Relaxed crystal structures

CsBS2 (Immm), relaxed in r2SCAN+rVV10:
{"group": "Immm", "cell": {"a": 4.346, "b": 6.144, "c": 17.738}, "sites": [["Cs", "4i", 0, 0, 0.3591], ["B", "4i", 0, 0, 0.0678], ["S", "4g", 0, 0.2317, 0], ["S", "4i", 0, 0, 0.1655]]}

CsInCl2 (R-3m), relaxed in r2SCAN+rVV10:
{"group": "R-3m", "cell": {"a": 4.744, "c": 22.3}, "sites": [["Cs", "3a", 0, 0, 0], ["In", "3b", 0, 0, 0.5], ["Cl", "6c", 0, 0, 0.2414]]}

CsInI2 (R-3m), relaxed in r2SCAN+rVV10:
{"group": "R-3m", "cell": {"a": 5.141, "c": 25.382}, "sites": [["Cs", "3a", 0, 0, 0], ["In", "3b", 0, 0, 0.5], ["I", "6c", 0, 0, 0.2404]]}

CsInI2 (P4/mmm), relaxed in r2SCAN+rVV10:
{"group": "P4/mmm", "cell": {"a": 4.344, "c": 8.722}, "sites": [["In", "1a", 0, 0, 0], ["Cs", "1b", 0, 0, 0.5], ["I", "2h", 0.5, 0.5, 0.232]]}

CsInBr2 (Amm2), relaxed in r2SCAN:
{"group": "Amm2", "cell": {"a": 8.231, "b": 6.028, "c": 6.16}, "sites": [["Cs", "2a", 0, 0, 0], ["In", "2b", 0.5, 0, 0.1536], ["Br", "4c", 0.2561, 0, 0.5072]]}

CsInI2 (Amm2), relaxed in r2SCAN+rVV10:
{"group": "Amm2", "cell": {"a": 8.689, "b": 6.179, "c": 6.273}, "sites": [["Cs", "2a", 0, 0, 0], ["In", "2b", 0.5, 0, 0.0897], ["I", "4c", 0.2641, 0, 0.5029]]}

CsInBr2 (Amm2), relaxed in r2SCAN+rVV10:
{"group": "Amm2", "cell": {"a": 8.146, "b": 5.88, "c": 5.968}, "sites": [["Cs", "2a", 0, 0, 0], ["In", "2b", 0.5, 0, 0.1216], ["Br", "4c", 0.2603, 0, 0.5059]]}

CsInBr2 (Pmm2), relaxed in r2SCAN+rVV10:
{"group": "Pmm2", "cell": {"a": 8.143, "b": 4.12, "c": 4.238}, "sites": [["Cs", "1a", 0, 0, 0], ["In", "1c", 0.5, 0, 0.1646], ["Br", "2f", 0.2613, 0.5, 0.507]]}

CsInI2 (Pmma), relaxed in r2SCAN+rVV10:
{"group": "Pmma", "cell": {"a": 8.715, "b": 8.7, "c": 4.445}, "sites": [["Cs", "2e", 0.25, 0, 0.4962], ["In", "2f", 0.25, 0.5, 0.6282], ["I", "4g", 0, 0.2635, 0]]}

CsInBr2 (Imma), relaxed in r2SCAN:
{"group": "Imma", "cell": {"a": 8.036, "b": 8.779, "c": 8.66}, "sites": [["Cs", "4e", 0, 0.25, 0.5581], ["In", "4e", 0, 0.25, 0.0738], ["Br", "8g", 0.25, 0.0378, 0.25]]}

CsInBr2 (C2/c), relaxed in r2SCAN:
{"group": "C2/c", "cell": {"a": 10.53, "b": 9.526, "c": 8.151, "beta": 124.19}, "sites": [["Cs", "4e", 0, 0.3707, 0.25], ["In", "4e", 0, 0.8592, 0.25], ["Br", "8f", 0.1977, 0.068, 0.2344]]}

CsInBr2 (Amm2), relaxed in r2SCAN:
{"group": "Amm2", "cell": {"a": 4.096, "b": 8.644, "c": 8.514}, "sites": [["Cs", "2a", 0, 0, 0.51], ["In", "2a", 0, 0, 0.0281], ["Br", "4e", 0.5, 0.2171, 0.2144]]}

CsInBr2 (Cmcm), relaxed in r2SCAN+rVV10:
{"group": "Cmcm", "cell": {"a": 8.655, "b": 8.422, "c": 7.957}, "sites": [["Cs", "4c", 0, 0.6986, 0.25], ["In", "4c", 0, 0.1851, 0.25], ["Br", "8e", 0.2143, 0, 0]]}

CsInBr2 (Cmcm), relaxed in r2SCAN:
{"group": "Cmcm", "cell": {"a": 8.781, "b": 8.701, "c": 8.051}, "sites": [["Cs", "4c", 0, 0.697, 0.25], ["In", "4c", 0, 0.1735, 0.25], ["Br", "8e", 0.2132, 0, 0]]}

CsInI2 (Fm-3m), relaxed in r2SCAN+rVV10:
{"group": "Fm-3m", "cell": {"a": 8.711}, "sites": [["Cs", "4a", 0, 0, 0], ["In", "4b", 0.5, 0.5, 0.5], ["I", "8c", 0.25, 0.25, 0.25]]}

CsInBr2 (Pmc21), relaxed in r2SCAN+rVV10:
{"group": "Pmc2_1", "cell": {"a": 8.156, "b": 4.241, "c": 8.266}, "sites": [["Cs", "2a", 0, 0.0069, 0], ["In", "2b", 0.5, 0.1498, 0.4588], ["Br", "4c", 0.2597, 0.494, 0.7478]]}
